Relaxed crystal structures

IrI2Cl (C2/m), relaxed in r2SCAN+rVV10:
{"group": "C2/m", "cell": {"a": 6.719, "b": 11.167, "c": 6.713, "beta": 108.15}, "sites": [["Ir", "4g", 0, 0.1611, 0], ["I", "8j", 0.2437, 0.3261, 0.2325], ["Cl", "4i", 0.1987, 0, 0.2074]]}

IrI3 (C2/m), relaxed in r2SCAN+rVV10:
{"group": "C2/m", "cell": {"a": 6.824, "b": 11.822, "c": 6.833, "beta": 108.02}, "sites": [["Ir", "4g", 0, 0.1666, 0], ["I", "8j", 0.247, 0.3238, 0.2296], ["I", "4i", 0.2184, 0, 0.232]]}

IrTeI (Pmmn), relaxed in r2SCAN+rVV10:
{"group": "Pmmn", "origin": 2, "cell": {"a": 3.964, "b": 5.223, "c": 8.272}, "sites": [["Ir", "2b", 0.25, 0.75, 0.1386], ["Te", "2a", 0.25, 0.25, 0.0681], ["I", "2a", 0.25, 0.25, 0.6363]]}

IrTeI (C2/m), relaxed in r2SCAN+rVV10:
{"group": "C2/m", "cell": {"a": 14.223, "b": 3.914, "c": 6.978, "beta": 120.24}, "sites": [["Ir", "4i", 0.2507, 0, 0.2424], ["Te", "4i", 0.3577, 0.5, 0.1901], ["I", "4i", 0.1288, 0.5, 0.2978]]}

IrTeI (P21/m), relaxed in r2SCAN+rVV10:
{"group": "P2_1/m", "cell": {"a": 6.985, "b": 3.914, "c": 6.125, "beta": 91.29}, "sites": [["Ir", "2e", 0.2412, 0.25, 0.0054], ["Te", "2e", 0.0808, 0.75, 0.218], ["I", "2e", 0.4137, 0.75, 0.7593]]}

IrTeCl (C2/m), relaxed in r2SCAN+rVV10:
{"group": "C2/m", "cell": {"a": 13.285, "b": 3.74, "c": 6.703, "beta": 121.63}, "sites": [["Ir", "4i", 0.2529, 0, 0.2542], ["Te", "4i", 0.3679, 0.5, 0.1982], ["Cl", "4i", 0.1358, 0.5, 0.3037]]}

IrTeI (P-3m1), relaxed in r2SCAN+rVV10:
{"group": "P-3m1", "cell": {"a": 3.929, "c": 12.265}, "sites": [["Ir", "2c", 0, 0, 0.2278], ["Te", "2d", "1/3", "2/3", 0.1195], ["I", "2d", "1/3", "2/3", 0.6443]]}

IrTeI (P21/m), relaxed in r2SCAN+rVV10:
{"group": "P2_1/m", "cell": {"a": 11.411, "b": 3.937, "c": 8.159, "beta": 110.95}, "sites": [["Ir", "2e", 0.1235, 0.25, 0.2063], ["Ir", "2e", 0.6304, 0.25, 0.9312], ["Te", "2e", 0.1265, 0.75, 0.9988], ["Te", "2e", 0.6336, 0.75, 0.7186], ["I", "2e", 0.1273, 0.75, 0.4381], ["I", "2e", 0.6267, 0.75, 0.1664]]}

IrPoI (C2/m), relaxed in r2SCAN+rVV10:
{"group": "C2/m", "cell": {"a": 14.217, "b": 3.995, "c": 7.076, "beta": 120.77}, "sites": [["Ir", "4i", 0.2497, 0, 0.2468], ["Po", "4i", 0.3636, 0.5, 0.1972], ["I", "4i", 0.1299, 0.5, 0.2983]]}

IrTeI (C2/m), relaxed in r2SCAN+rVV10:
{"group": "C2/m", "cell": {"a": 12.802, "b": 3.896, "c": 6.949, "beta": 100.46}, "sites": [["Ir", "4i", 0.252, 0, 0.2423], ["Te", "4i", 0.3563, 0.5, 0.1129], ["I", "4i", 0.1306, 0.5, 0.3798]]}

IrTeI (P21/m), relaxed in r2SCAN+rVV10:
{"group": "P2_1/m", "cell": {"a": 6.948, "b": 3.895, "c": 6.739, "beta": 110.47}, "sites": [["Ir", "2e", 0.7588, 0.25, 0.0019], ["Te", "2e", 0.9926, 0.75, 0.2115], ["I", "2e", 0.497, 0.75, 0.7618]]}

IrTeI (P21/m), relaxed in optB88-vdW:
{"group": "P2_1/m", "cell": {"a": 7.076, "b": 3.964, "c": 6.08, "beta": 91.35}, "sites": [["Ir", "2e", 0.2404, 0.25, 0.0064], ["Te", "2e", 0.0807, 0.75, 0.2221], ["I", "2e", 0.4129, 0.75, 0.7564]]}
